Relaxed structures: R-3m KLaO2(10-14) on P63mc InN(10-10)

3 cells of KLaO2(10-14) on 4 of InN(10-10), with [1-210] along [1-210]; the film is strained by +1.7% and −4.4% in the plane and +1.1% along its normal. The learned potential PET-MAD placed the film on the substrate, for up to three pairs of terminations. DFT then relaxed up to 6 Å on each side of the interface, with the rest of the substrate held and the rest of the film rigid, and the same atoms of each slab alone.

The interface (64 In, 21 K, 21 La, 64 N and 42 O atoms), relaxed in r2SCAN+rVV10:
212
Lattice="3.5404 0 0 0 22.8922 0 0 0 56" pbc="T T F"
N 1.769 3.538 7.508
N 1.769 9.261 7.508
N 1.769 14.984 7.508
N 1.769 20.707 7.508
In 1.768 5.551 7.797
In 1.768 11.274 7.797
In 1.768 16.997 7.797
In 1.768 22.72 7.797
In 0 2.881 8.439
In 0 8.604 8.439
In 0 14.327 8.439
In 0 20.05 8.439
N 3.539 0.724 8.523
N 3.539 6.447 8.523
N 3.539 12.17 8.523
N 3.539 17.893 8.523
N 3.54 3.559 10.556
In 3.539 5.714 10.624
N 3.54 9.282 10.556
In 3.539 11.437 10.624
N 3.54 15.005 10.556
In 3.539 17.16 10.624
N 3.54 20.728 10.556
In 3.539 22.884 10.624
N 1.769 0.715 11.584
In 1.77 2.888 11.574
N 1.769 6.438 11.584
In 1.77 8.611 11.574
N 1.769 12.161 11.584
In 1.77 14.334 11.574
N 1.769 17.884 11.584
In 1.77 20.057 11.574
In 1.77 0.011 13.629
N 1.77 3.566 13.629
In 1.77 5.734 13.629
N 1.77 9.289 13.629
In 1.77 11.457 13.629
N 1.77 15.012 13.629
In 1.77 17.18 13.629
N 1.77 20.735 13.629
N 0 0.705 14.651
In 0 2.872 14.651
N 0 6.428 14.651
In 0 8.595 14.651
N 0 12.151 14.651
In 0 14.318 14.651
N 0 17.874 14.651
In 0 20.041 14.651
In 0 0.011 16.695
N 0 3.566 16.695
In 0 5.734 16.695
N 0 9.289 16.695
In 0 11.457 16.695
N 0 15.012 16.695
In 0 17.18 16.695
N 0 20.735 16.695
N 1.77 0.705 17.717
In 1.77 2.872 17.717
N 1.77 6.428 17.717
In 1.77 8.595 17.717
N 1.77 12.151 17.717
In 1.77 14.318 17.717
N 1.77 17.874 17.717
In 1.77 20.041 17.717
In 1.77 0.011 19.762
N 1.77 3.566 19.762
In 1.77 5.734 19.762
N 1.77 9.289 19.762
In 1.77 11.457 19.762
N 1.77 15.012 19.762
In 1.77 17.18 19.762
N 1.77 20.735 19.762
N 0 0.705 20.784
In 0 2.872 20.784
N 0 6.428 20.784
In 0 8.595 20.784
N 0 12.151 20.784
In 0 14.318 20.784
N 0 17.874 20.784
In 0 20.041 20.784
In 0 0.011 22.828
N 0 3.566 22.828
In 0 5.734 22.828
N 0 9.289 22.828
In 0 11.457 22.828
N 0 15.012 22.828
In 0 17.18 22.828
N 0 20.735 22.828
N 1.77 0.705 23.85
In 1.77 2.872 23.85
N 1.77 6.428 23.85
In 1.77 8.595 23.85
N 1.77 12.151 23.85
In 1.77 14.318 23.85
N 1.77 17.874 23.85
In 1.77 20.041 23.85
In 1.771 0.004 25.867
N 1.772 3.553 25.917
In 1.771 5.717 25.902
N 1.771 9.274 25.909
In 1.77 11.435 25.862
N 1.77 15.034 25.897
In 1.77 17.206 25.902
N 1.771 20.713 25.909
N 0.001 0.73 26.82
N 0 12.199 26.831
N 0 6.368 26.926
In 0.001 8.518 26.919
In 0 14.36 26.876
N 0 17.824 26.936
In 0.001 19.989 26.925
In 0.001 2.895 26.965
In 3.54 11.385 28.803
In 0.002 22.802 28.8
N 0.002 9.273 28.945
In 0 5.759 29.043
N 0 15.051 29.032
N 0.002 20.661 28.968
N 0.003 3.506 29.112
In 3.539 17.299 29.054
In 1.771 14.08 29.697
N 1.772 0.368 29.872
In 1.773 2.468 29.881
N 1.769 12.015 29.904
N 1.771 6.47 30.017
In 1.772 8.608 29.978
In 1.773 20.155 30.036
N 1.769 17.979 30.066
O 1.777 9.576 31.929
O 1.776 2.575 32.02
K 0.005 22.777 32.061
La 0.005 11.365 32.172
O 1.778 20.35 32.218
La 0.006 4.144 32.299
La 0.008 18.405 32.382
K 0.005 7.5 32.525
O 1.779 12.947 32.707
K 0.009 15.057 32.701
O 1.777 5.532 32.922
O 1.78 17.051 32.91
O 0.008 11.322 34.609
O 0.006 3.805 34.71
K 1.778 1.675 34.834
O 0.009 19.13 34.788
La 1.778 20.717 34.925
K 1.778 9.205 35.003
La 1.777 12.961 35.096
La 1.776 5.404 35.197
O 0.009 22.33 35.184
K 1.784 16.922 35.344
O 0.007 7.097 35.376
O 0.008 14.575 35.363
O 1.779 5.61 37.572
O 1.779 13.241 37.572
O 1.779 20.872 37.572
K 0.008 3.439 37.778
La 0.007 7.25 37.774
K 0.008 11.07 37.778
La 0.007 14.881 37.774
K 0.008 18.701 37.778
La 0.007 22.512 37.774
O 1.776 1.263 37.978
O 1.776 8.893 37.978
O 1.776 16.524 37.978
O 0.009 7.469 40.236
O 0.009 15.1 40.236
O 0.009 22.73 40.236
La 1.778 1.478 40.438
K 1.778 5.298 40.442
La 1.778 9.109 40.438
K 1.778 12.929 40.442
La 1.778 16.74 40.438
K 1.778 20.56 40.442
O 0.006 3.121 40.641
O 0.006 10.752 40.641
O 0.006 18.383 40.641
O 1.779 1.697 42.899
O 1.779 9.328 42.899
O 1.779 16.958 42.899
La 0.007 3.337 43.101
K 0.008 7.157 43.105
La 0.007 10.968 43.101
K 0.008 14.788 43.105
La 0.007 18.599 43.101
K 0.008 22.419 43.105
O 1.776 4.98 43.305
O 1.776 12.611 43.305
O 1.776 20.242 43.305
O 0.009 3.535 45.542
O 0.009 11.165 45.542
O 0.009 18.796 45.542
K 1.78 1.377 45.737
K 1.78 9.008 45.737
K 1.78 16.639 45.737
La 1.776 5.156 45.79
La 1.776 12.787 45.79
La 1.776 20.417 45.79
O 0.008 6.822 45.997
O 0.008 14.453 45.997
O 0.008 22.083 45.997
O 1.781 5.402 48.164
O 1.781 13.032 48.164
O 1.781 20.663 48.164
O 1.778 0.98 48.419
La 0.007 7.096 48.361
O 1.778 8.61 48.419
La 0.007 14.727 48.361
O 1.778 16.241 48.419
La 0.007 22.358 48.361
K 0.013 3.166 48.521
K 0.013 10.796 48.521
K 0.013 18.427 48.521

The strained slab of R-3m KLaO2(10-14) alone (21 K, 21 La and 42 O atoms), relaxed in r2SCAN+rVV10:
84
Lattice="3.5404 0 0 0 22.8922 0 0 0 30.24" pbc="T T F"
O 1.78 1.917 7.135
K 0.012 7.358 7.077
O 1.779 9.548 7.134
K 0.009 14.989 7.078
O 1.778 17.178 7.135
K 0.01 22.62 7.077
La 0.009 3.44 7.204
La 0.008 11.071 7.204
La 0.008 18.702 7.204
O 1.78 5.123 7.372
O 1.778 12.754 7.372
O 1.778 20.385 7.372
O 0.01 3.702 9.547
O 0.008 11.333 9.547
O 0.009 18.964 9.548
K 1.782 1.538 9.833
La 1.78 5.377 9.773
K 1.78 9.168 9.831
La 1.779 13.007 9.773
K 1.78 16.799 9.832
La 1.779 20.638 9.773
O 0.01 6.995 9.997
O 0.009 14.625 9.997
O 0.009 22.257 9.997
O 1.781 5.559 12.26
O 1.781 13.189 12.26
O 1.781 20.82 12.26
K 0.01 3.388 12.466
La 0.009 7.199 12.462
K 0.01 11.019 12.466
La 0.009 14.83 12.462
K 0.01 18.649 12.466
La 0.009 22.46 12.462
O 1.778 1.211 12.666
O 1.778 8.842 12.666
O 1.778 16.473 12.666
O 0.011 7.417 14.923
O 0.011 15.048 14.923
O 0.011 22.679 14.923
La 1.78 1.427 15.125
K 1.781 5.247 15.129
La 1.78 9.058 15.125
K 1.781 12.877 15.129
La 1.78 16.688 15.125
K 1.781 20.508 15.129
O 0.008 3.07 15.329
O 0.008 10.701 15.329
O 0.008 18.331 15.329
O 1.781 1.645 17.587
O 1.781 9.276 17.587
O 1.781 16.907 17.587
La 0.009 3.286 17.789
K 0.01 7.105 17.793
La 0.009 10.916 17.789
K 0.01 14.736 17.793
La 0.009 18.547 17.789
K 0.01 22.367 17.793
O 1.778 4.929 17.992
O 1.778 12.559 17.992
O 1.778 20.19 17.992
O 0.011 3.483 20.229
O 0.011 11.114 20.229
O 0.011 18.745 20.229
K 1.782 1.326 20.425
K 1.782 8.957 20.425
K 1.782 16.587 20.425
La 1.778 5.104 20.478
La 1.778 12.735 20.478
La 1.778 20.366 20.478
O 0.01 6.77 20.685
O 0.01 14.401 20.685
O 0.01 22.032 20.685
O 1.784 5.35 22.852
O 1.784 12.981 22.852
O 1.784 20.612 22.852
La 0.009 7.045 23.049
La 0.009 14.676 23.049
La 0.009 22.306 23.049
O 1.78 0.928 23.107
O 1.78 8.559 23.107
O 1.78 16.19 23.107
K 0.015 3.114 23.208
K 0.015 10.745 23.208
K 0.015 18.376 23.208
